Relaxed structures: amorphous Zn54Ge20W20In6 oxide

A learned potential made each cell by melting and quenching, and DFT then relaxed it at 0 K.

A cell of the glass, with its volume free (Ge8In2O64W8Zn21), relaxed in r2SCAN+rVV10:
103
Lattice="11.0182 0 0 0 11.0182 0 0 0 11.0182" pbc="T T T"
O 5.165 8.439 0.359
O 9.166 9.691 0.387
Zn 5.585 10.241 0.673
Zn 5.007 2.268 0.766
In 10.739 5.095 0.82
O 0.139 7.108 0.885
O 3.898 0.417 1.044
W 8.153 3.066 1.133
O 7.886 6.919 1.139
O 8.905 1.459 1.179
O 3.608 3.58 1.331
Zn 9.393 8.056 1.476
W 3.228 5.29 1.658
O 4.851 5.946 1.654
Ge 1.247 8.49 1.731
Zn 6.102 7.606 1.843
Zn 8.365 10.743 1.834
O 6.532 3.056 1.896
O 9.161 4.322 1.942
O 2.641 7.48 2.046
O 6.788 9.758 2.142
O 1.284 4.846 2.227
O 1.845 10.312 2.293
O 10.749 8.912 2.623
Ge 3.417 0.258 2.779
O 5.076 1.281 3.006
Zn 0.188 10.811 3.224
O 2.628 1.731 3.446
O 9.345 0.117 3.523
O 3.015 5.559 3.655
O 5.555 7.605 3.791
O 4.1 10.011 3.796
Zn 6.056 9.627 3.893
O 10.819 6.21 3.96
In 3.494 7.962 3.972
W 5.8 2.422 4.22
O 5.2 4.09 4.158
W 1.187 5.164 4.177
O 7.654 2.207 4.293
O 8.685 7.881 4.347
O 0.603 3.434 4.437
Zn 10.675 8.197 4.518
O 1.629 8.438 4.582
Ge 1.611 1.992 4.833
Zn 5.417 5.861 4.842
Ge 8.444 0.704 4.885
O 0.697 0.541 4.97
O 7.151 10.564 5.178
O 7.323 5.507 5.277
O 5.242 1.791 5.712
W 8.154 6.978 5.787
Zn 1.423 9.864 5.822
O 1.642 5.703 5.869
O 3.987 6.785 5.926
O 10.577 9.302 6.19
O 2.391 2.617 6.268
O 9.189 1.148 6.383
O 6.969 7.964 6.653
O 4.648 9.721 6.689
Zn 6.608 9.848 6.848
O 9.565 6.657 6.896
W 2.831 6.737 7.33
O 2.381 8.505 7.291
O 1.948 0.04 7.354
O 10.934 3.852 7.438
Zn 10.231 10.884 7.42
Ge 1.618 3.542 7.545
O 5.562 4.712 7.467
Zn 9.15 2.631 7.69
Zn 10.829 8.104 7.705
W 3.534 10.42 7.89
O 8.228 4.353 8.031
O 2.766 4.819 7.97
O 6.969 2.253 8.262
Zn 10.082 5.345 8.316
O 4.482 0.888 8.437
O 0.969 6.702 8.421
O 6.983 10.527 8.583
O 4 6.898 8.661
O 10.285 1.421 8.756
W 6.518 4.121 8.768
O 10.11 9.523 8.825
Ge 6.156 0.971 9.098
O 1.917 2.718 9.13
O 7.407 7.898 9.435
O 3.535 9.634 9.484
Zn 3.378 4.186 9.748
Zn 5.404 7.616 9.734
Zn 8.304 9.566 9.651
Ge 0.416 2.065 9.915
O 5.1 3.329 9.863
O 6.49 5.637 9.94
O 9.538 5.922 10.094
Zn 1.403 7.174 10.236
Ge 7.945 6.564 10.43
O 7.825 3.489 10.48
Zn 10.816 10.172 10.509
O 0.965 0.667 10.803
O 6.185 0.898 10.836
O 10.739 3.361 10.798
O 2.545 5.618 10.934
O 1.409 9.007 11.016
Zn 2.579 10.593 10.976

A cell of the glass, with its volume free (Ge8In2O64W8Zn21), relaxed in r2SCAN+rVV10:
103
Lattice="10.9561 0 0 0 10.9561 0 0 0 10.9561" pbc="T T T"
O 6.753 6.566 0.082
Zn 6.727 4.666 0.178
O 4.533 9.02 0.164
Zn 2.698 2.495 0.304
O 6.763 1.199 0.66
O 3.24 6.697 0.763
O 0.364 8.118 0.839
O 10.093 1.277 0.989
Zn 8.266 0.115 1.273
Zn 9.691 3.173 1.281
O 8.025 4.049 1.484
Zn 7.513 7.654 1.546
O 8.725 9.217 1.468
W 4.063 8.05 1.568
O 2.244 0.905 1.7
O 2.388 3.626 1.865
O 5.751 7.974 2.3
W 10.357 8.342 2.293
Zn 0.463 0.711 2.385
O 10.773 4.392 2.426
O 2.97 9.294 2.352
O 9.168 7.008 2.487
Ge 3.237 0.054 2.821
O 5.951 2.982 2.998
Ge 7.256 4.151 3.047
O 10.54 10.108 3.005
O 4.959 0.25 3.119
O 6.595 5.76 3.107
O 7.726 0.61 3.199
W 1.291 3.833 3.227
O 3.833 7.004 3.406
O 0.554 7.687 3.635
Ge 6.206 1.377 3.697
O 0.78 2.166 3.76
Ge 5.467 6.757 4.052
O 8.487 3.762 4.219
Zn 9.037 10.583 4.198
O 2.104 5.039 4.342
O 2.419 10.899 4.376
Zn 2.282 7.196 4.533
O 3.512 2.499 4.635
O 6.173 8.105 4.948
Zn 3.848 4.229 5.272
O 6.41 1.772 5.399
O 5.113 5.65 5.44
Zn 10.554 7.609 5.359
O 9.246 9.064 5.42
O 9.783 0.88 5.53
O 10.879 4.028 5.51
Ge 3.061 1.092 5.561
Ge 9.2 4.595 5.62
O 9.078 6.324 5.706
Zn 0.281 2.074 5.787
Zn 4.953 9.38 5.884
Zn 8.238 1.886 6.043
O 3.229 8.422 5.977
O 4.383 0.212 6.323
O 1.215 6.998 6.31
In 7.749 7.97 6.392
Zn 1.167 5.097 6.64
O 1.802 1.39 6.753
Zn 10.131 10.421 6.848
O 8.398 3.659 6.864
O 2.894 4.415 7.025
Zn 5.69 1.339 7.245
O 0.815 9.474 7.179
O 7.725 0.455 7.333
Zn 5.073 6.316 7.28
O 6.279 9.238 7.367
W 2.182 8.385 7.548
O 7.074 6.595 7.868
Zn 7.044 4.076 8.142
O 10.799 4.898 8.102
O 9.026 9.169 8.085
O 10.313 1.14 8.234
O 5.238 4.701 8.341
O 3.879 7.405 8.298
O 4.078 2.128 8.367
Zn 2.605 0.812 8.548
Ge 3.708 3.853 8.485
O 3.004 9.854 8.463
W 7.695 10.289 8.728
O 6.63 2.283 8.811
O 1.423 7.437 9.014
In 4.932 9.025 9.096
O 5.916 10.896 9.306
Ge 7.634 6.932 9.536
O 8.103 4.899 9.616
W 10.053 4.916 9.675
O 9.433 6.912 9.696
O 7.111 8.67 9.736
O 2.747 4.172 9.907
Zn 10.796 8.304 9.873
O 8.62 0.22 10.011
W 10.637 0.984 9.968
O 1.39 1.619 9.973
O 0.093 10.222 10.071
O 9.995 3.135 10.189
Zn 2.182 6.015 10.244
W 5.652 1.742 10.346
O 4.018 1.097 10.759
O 0.324 5.458 10.822
O 5.345 3.44 10.905

A cell of the glass, with its volume free (Ge7In2O62W8Zn21), relaxed in r2SCAN+rVV10:
100
Lattice="11.0806 0 0 0 11.0806 0 0 0 11.0806" pbc="T T T"
O 9.012 1.997 0.11
O 2.466 6.506 0.194
O 0.871 11.008 0.194
O 0.274 8.076 0.276
O 3.928 9.313 0.497
Zn 5.28 7.7 0.749
O 8.859 10.016 0.746
O 4.145 1.227 0.868
W 5.083 10.829 1.094
O 6.322 3.558 1.311
O 8.938 4.633 1.334
O 6.423 8.964 1.648
O 6.66 0.539 1.685
O 3.12 3.87 1.884
Zn 3.212 5.697 1.881
Zn 4.716 2.827 1.981
O 0.463 5.983 1.951
W 0.843 11.007 1.976
Ge 8.008 9.458 2.197
Zn 0.061 7.846 2.278
O 4.32 7.125 2.407
O 10.37 0.413 2.617
O 2.063 1.031 2.607
O 9.114 8 2.632
O 1.321 9.352 2.583
O 10.985 3.244 2.664
Zn 7.491 4.038 2.757
O 4.346 10.431 2.809
Zn 1.86 3.015 2.958
Ge 10.987 4.909 3.205
O 7.097 5.895 3.34
In 3.416 8.704 3.521
Zn 6.909 1.078 3.636
Zn 9.813 2 3.712
O 7.947 10.407 3.666
O 5.149 2.076 3.848
O 8.071 2.576 3.797
Ge 8.47 6.833 3.927
Zn 5.416 6.491 4.017
Zn 3.737 0.768 4.095
O 9.719 5.617 4.139
O 1.99 7.339 4.154
O 1.236 4.662 4.391
O 3.992 5.247 4.609
O 2.607 2.365 4.729
O 5.123 8.247 4.828
Ge 2.39 5.878 4.997
O 11.054 1.648 5.174
Zn 4.637 3.462 5.156
O 8.126 7.732 5.318
O 3.468 10.291 5.252
Zn 8.093 9.606 5.475
Ge 5.038 9.623 5.901
O 6.405 10.752 5.948
W 1.387 2.123 6.108
O 6.189 4.214 6.104
O 9.393 10.697 6.465
O 2.215 5.865 6.734
O 3.511 3.034 6.912
O 8.806 4.751 6.915
O 1.859 0.691 7.042
O 1.171 8.564 7.018
O 0.779 3.365 7.219
Zn 2.514 9.89 7.159
W 7.303 4.181 7.495
O 4.46 9.264 7.482
Zn 6.652 0.739 7.582
O 7.575 2.402 7.593
Ge 1.594 7.122 7.803
O 7.623 8.796 7.771
O 6.633 5.978 8.183
W 9.608 10.823 8.223
O 4.841 1.061 8.293
W 4.005 2.653 8.584
O 10.775 1.018 8.666
Zn 1.049 4.377 8.755
O 0.544 6.261 8.927
O 3.04 7.398 8.934
W 7.096 7.58 8.915
O 8.038 0.184 9.014
O 5.506 3.602 9.048
O 10.258 9.358 8.973
O 3.01 4.503 9.215
Zn 4.601 10.066 9.221
O 2.571 10.154 9.222
Zn 1.439 0.612 9.433
O 2.631 2.094 9.579
O 8.018 4.257 9.71
O 5.699 8.259 9.776
Ge 3.53 5.992 9.933
O 8.37 7.331 10.147
O 10.936 4.178 10.427
O 5.878 10.776 10.476
In 2.128 8.737 10.647
Zn 6.135 4.342 10.737
Zn 9.664 8.675 10.689
O 5.054 5.955 10.795
W 9.243 3.729 10.934
Zn 7.796 0.419 11.025
Zn 0.507 6.096 10.991

A cell of the glass, with its volume free (Ge8In2O60W7Zn20), relaxed in r2SCAN+rVV10:
97
Lattice="10.9374 0 0 0 10.9374 0 0 0 10.9374" pbc="T T T"
O 1.893 0.222 0.066
Zn 3.978 2.823 0.163
Zn 10.467 3.057 0.46
O 4.923 9.774 0.509
O 7.544 7.671 0.615
O 1.656 8.014 0.762
O 5.486 4.324 1.046
O 8.226 0.865 1.184
Ge 6.968 3.425 1.199
O 8.641 3.947 1.171
In 9.169 5.966 1.294
Zn 4.785 6.105 1.35
O 0.337 5.37 1.478
W 1.875 0.741 1.691
Zn 10.057 9.52 1.672
O 3.411 1.962 1.787
O 0.688 2.271 1.76
W 1.381 6.781 2.021
O 10.24 7.639 2.034
O 2.971 5.978 2.1
Zn 4.516 9.607 2.426
O 0.257 10.796 2.431
O 5.35 7.635 2.507
Ge 7.466 0.323 2.653
O 6.728 2.481 2.685
Zn 7.298 7.948 2.696
O 2.812 10.49 2.706
O 8.259 9.623 2.87
O 5.78 0.094 3.038
Zn 10.403 1.513 3.122
Zn 4.795 1.833 3.147
O 8.175 6.231 3.2
O 1.264 7.54 3.669
O 9.834 3.43 3.803
O 8.648 0.949 3.933
Zn 9.784 7.267 3.893
Zn 8.023 2.832 4.158
O 1.735 4.318 4.174
Ge 5.083 7.518 4.314
O 4.078 8.895 4.464
O 0.771 1.83 4.708
O 4.921 5.843 4.722
O 4.462 2.902 4.765
O 6.74 7.858 4.838
Zn 2.252 8.745 4.84
Zn 8.948 10.133 4.844
W 0.155 4.086 4.942
Zn 3.472 4.622 4.909
Zn 7.197 5.831 4.975
O 10.485 5.762 5.072
O 7.131 3.957 5.376
O 9.698 8.44 5.415
O 6.566 1.384 5.821
O 1.551 10.272 5.766
Ge 5.782 2.957 5.919
W 1.198 0.984 6.254
Zn 0.058 7.382 6.384
O 1.951 7.497 6.37
Zn 7.83 8.258 6.498
O 0.063 3.477 6.629
O 7.981 10.149 6.557
O 2.8 4.791 6.8
O 7.817 6.377 6.847
O 2.566 1.756 7.076
Ge 6.953 0.427 7.251
O 10.7 0.873 7.321
Ge 2.816 6.424 7.444
O 5.321 3.286 7.561
O 4.505 6.917 7.658
O 10.382 6.164 7.753
Zn 3.388 3.265 7.983
O 5.519 10.709 7.957
O 8.513 4.073 8.232
O 7.838 1.454 8.402
In 10.035 2.585 8.39
W 8.774 5.885 8.415
O 8.524 8.004 8.644
Zn 6.617 3.695 8.914
O 1.961 6.551 8.98
O 6.674 5.679 9.225
Ge 5.377 6.852 9.19
O 3.347 9.512 9.211
O 6.064 8.498 9.342
O 0.14 3.761 9.733
Zn 1.631 4.819 9.726
W 4.823 10.353 9.747
O 3.306 3.905 9.755
O 4.448 1.126 10.041
Zn 2.712 7.95 10.126
O 7.103 10.513 10.097
O 9.672 1.604 10.203
O 9.201 6.036 10.168
W 7.911 8.753 10.173
Ge 8.001 1.141 10.316
O 6.844 2.544 10.553
O 4.299 6.801 10.551
O 9.406 9.502 10.771

A cell of the glass, with its volume free (Ge7In4O61W7Zn20), relaxed in r2SCAN+rVV10:
99
Lattice="10.8086 0 0 0 10.8086 0 0 0 10.8086" pbc="T T T"
O 0.307 7.403 0.075
O 9.99 4.236 0.525
Zn 2.651 4.677 0.53
O 4.523 5.665 0.525
Zn 6.426 5.902 0.574
O 0.673 1.179 0.747
O 8.878 1.81 0.735
In 7.438 0.133 0.853
O 5.879 9.66 0.936
O 9.249 9.991 1.348
O 7.195 4.206 1.534
Zn 3.573 7.001 1.458
O 1.226 9.371 1.518
W 8.856 3.405 1.561
Ge 0.005 10.649 1.724
Zn 5.737 2.863 1.806
O 1.907 5.776 1.99
Zn 0.537 7.285 2.094
O 4.198 1.848 2.239
O 6.835 7.175 2.304
O 9.554 6.441 2.381
O 7.032 1.468 2.451
Zn 5.614 8.837 2.608
O 3.868 8.239 2.801
O 1.935 3.033 3.226
O 9.605 3.239 3.167
W 8.162 6.724 3.441
O 0.178 0.177 3.454
O 4.578 4.067 3.605
Zn 1.329 4.843 3.615
W 3.39 2.167 3.811
O 0.967 7.975 3.949
Ge 6.764 0.746 4.026
Zn 2.843 7.344 4.03
Zn 10.038 1.656 4.235
O 7.778 5.181 4.206
O 6.258 9.85 4.155
O 2.827 0.532 4.268
O 8.428 0.663 4.581
O 5.454 1.71 4.658
O 8.635 7.936 4.695
O 5.384 6.43 4.782
In 1.426 9.902 4.808
O 10.668 5.431 4.894
O 2.683 5.626 4.935
W 4.45 5.011 5.16
Zn 10.789 7.343 5.527
Zn 8.737 9.776 5.523
O 0.298 2.492 5.605
O 3.313 2.996 5.569
O 3.204 8.58 5.598
Zn 5.19 9.391 5.72
Ge 10.47 4.089 6.022
Zn 7.353 4.655 6.005
O 10.585 9.31 6.105
O 5.577 4.043 6.261
Zn 5.106 2.016 6.528
O 8.913 3.833 6.698
O 4.695 0.048 6.847
O 6.381 8.357 6.895
O 7.649 10.772 6.862
O 1.907 0.195 7.041
Ge 3.028 7.564 7.045
In 1.902 2.375 7.109
O 1.035 4.358 7.173
O 4.022 6.152 7.243
O 1.296 7.109 7.298
O 7.379 5.896 7.514
Zn 0.17 10.057 7.84
Ge 3.393 10.539 7.952
O 6.305 1.999 8.145
O 3.815 2.341 8.075
O 3.415 8.784 8.24
O 9.759 0.686 8.322
W 7.88 0.984 8.292
W 7.041 7.493 8.3
Ge 1.017 5.655 8.396
O 8.577 8.311 8.689
Zn 8.444 4.621 8.776
O 10.148 5.713 8.755
O 1.335 2.336 9.111
O 8.535 2.723 9.101
O 5.475 4.361 9.304
Zn 4.268 6.042 9.311
W 4.91 2.72 9.543
O 2.315 5.485 9.522
O 5.627 7.63 9.474
O 1.06 9.939 9.502
O 3.784 0.203 9.638
O 7.412 10.691 9.58
In 10.346 2.037 9.905
O 7.767 6.124 10.054
Zn 9.458 7.024 10.114
Zn 4.632 9.274 10.379
Zn 2.312 1.263 10.459
O 3.483 3 10.697
O 3.076 8.124 10.727
Ge 1.445 8.728 10.653
O 6.007 1.958 10.779
